Relaxed structures: P63/mmc Ti2AlN(10-10) on P-6m2 WC(10-10)

1 cell of Ti2AlN(10-10) on 5 of WC(10-10), with [1-210] along [1-210]; the film is strained by +4.1% and −2.4% in the plane and −0.6% along its normal. The learned potential PET-MAD placed the film on the substrate, for up to three pairs of terminations. DFT then relaxed up to 6 Å on each side of the interface, with the rest of the substrate held and the rest of the film rigid, and the same atoms of each slab alone.

The interface (10 Al, 25 C, 10 N, 20 Ti and 25 W atoms), relaxed in r2SCAN+rVV10:
90
Lattice="0 2.9049 0 -14.1644 0 0 0 0 38.4" pbc="T T F"
W -11.334 2.905 6.583
W -8.501 2.905 6.583
W -5.668 2.905 6.583
W -2.835 2.905 6.583
W -0.002 2.905 6.583
C -12.751 1.452 7.309
C -9.918 1.452 7.309
C -7.086 1.452 7.309
C -4.253 1.452 7.309
C -1.42 1.452 7.309
W -11.333 1.453 9.014
W -8.5 1.453 9.014
W -5.667 1.453 9.014
W -2.834 1.453 9.014
W -0.002 1.453 9.014
C -12.753 0 9.87
C -9.92 0 9.87
C -7.087 0 9.87
C -4.254 0 9.87
C -1.421 0 9.87
W -11.332 0 11.544
W -8.499 0 11.544
W -5.666 0 11.544
W -2.833 0 11.544
W 0 0 11.544
C -12.748 1.453 12.383
C -9.915 1.453 12.383
C -7.082 1.453 12.383
C -4.249 1.453 12.383
C -1.416 1.453 12.383
W -11.329 1.452 14.053
W -8.497 1.452 14.066
W -5.667 1.452 14.066
W -2.835 1.452 14.055
W 0 1.452 14.057
C -12.756 0 14.893
C -7.082 0 14.897
C -1.409 0 14.894
C -9.905 2.905 14.902
C -4.259 2.905 14.903
W 0 0 16.565
W -11.317 2.904 16.559
W -8.495 2.905 16.607
W -5.671 2.905 16.607
W -2.848 2.904 16.563
C -7.082 1.452 17.16
C -12.732 1.452 17.416
C -9.953 1.451 17.378
C -4.212 1.452 17.378
C -1.434 1.452 17.421
Al 0 1.455 18.886
Ti -11.269 1.448 19.01
Ti -2.905 1.449 19.019
N -10.443 2.9 20.171
N -3.751 2.901 20.167
Ti -9.396 1.447 21.087
Ti -4.805 1.447 21.077
Al -0.028 1.446 21.455
Ti -11.801 2.899 21.83
Ti -2.409 2.9 21.836
Al -7.102 2.9 21.973
N -10.626 1.446 22.722
N -3.586 1.447 22.722
Ti -9.443 2.9 23.615
Ti -4.768 2.898 23.612
Al -0.023 2.9 23.744
Ti -11.845 1.443 24.419
Ti -2.365 1.451 24.42
Al -7.106 1.446 24.465
N -10.647 2.895 25.306
N -3.566 2.904 25.304
Ti -4.767 1.428 26.162
Ti -9.445 1.459 26.162
Al -0.023 1.453 26.152
Ti -11.85 2.895 26.998
Al -7.105 2.897 26.978
Ti -2.362 2.899 26.997
N -10.652 1.446 27.856
N -3.563 1.445 27.854
Al -0.021 0.003 28.74
Ti -9.421 2.899 28.669
Ti -4.79 2.893 28.668
Al -7.105 1.445 29.449
Ti -11.751 1.447 29.581
Ti -2.462 1.444 29.581
N -10.629 2.9 30.482
N -3.583 2.897 30.477
Ti -9.395 1.444 31.093
Ti -4.819 1.444 31.089
Al -7.109 2.897 31.832

The strained slab of P63/mmc Ti2AlN(10-10) alone (10 Al, 10 N and 20 Ti atoms), relaxed in r2SCAN+rVV10:
40
Lattice="0 2.9049 0 -14.1644 0 0 0 0 26.88" pbc="T T F"
Al -0.027 2.887 6.834
Ti -11.911 1.434 7.619
Ti -2.308 1.435 7.619
N -10.648 2.886 8.241
N -3.571 2.887 8.24
Ti -9.552 1.434 9.156
Ti -4.667 1.434 9.155
Al -0.027 1.434 9.276
Al -7.11 2.887 10.008
Ti -11.887 2.886 10.051
Ti -2.332 2.888 10.05
N -10.648 1.434 10.885
N -3.571 1.435 10.884
Ti -9.45 2.887 11.731
Ti -4.769 2.885 11.73
Al -0.027 2.888 11.758
Ti -11.848 1.43 12.58
Al -7.11 1.434 12.569
Ti -2.372 1.439 12.58
N -10.651 2.883 13.441
N -3.569 2.891 13.439
Ti -9.449 1.447 14.298
Ti -4.77 1.416 14.297
Al -0.026 1.441 14.288
Ti -11.853 2.882 15.133
Al -7.108 2.885 15.113
Ti -2.366 2.887 15.133
N -10.656 1.434 15.992
N -3.567 1.433 15.989
Ti -9.425 2.887 16.805
Ti -4.794 2.881 16.804
Al -0.024 2.896 16.876
Al -7.108 1.433 17.584
Ti -11.755 1.435 17.717
Ti -2.466 1.432 17.717
N -10.632 2.888 18.618
N -3.587 2.885 18.613
Ti -9.399 1.432 19.229
Ti -4.822 1.432 19.225
Al -7.113 2.885 19.968
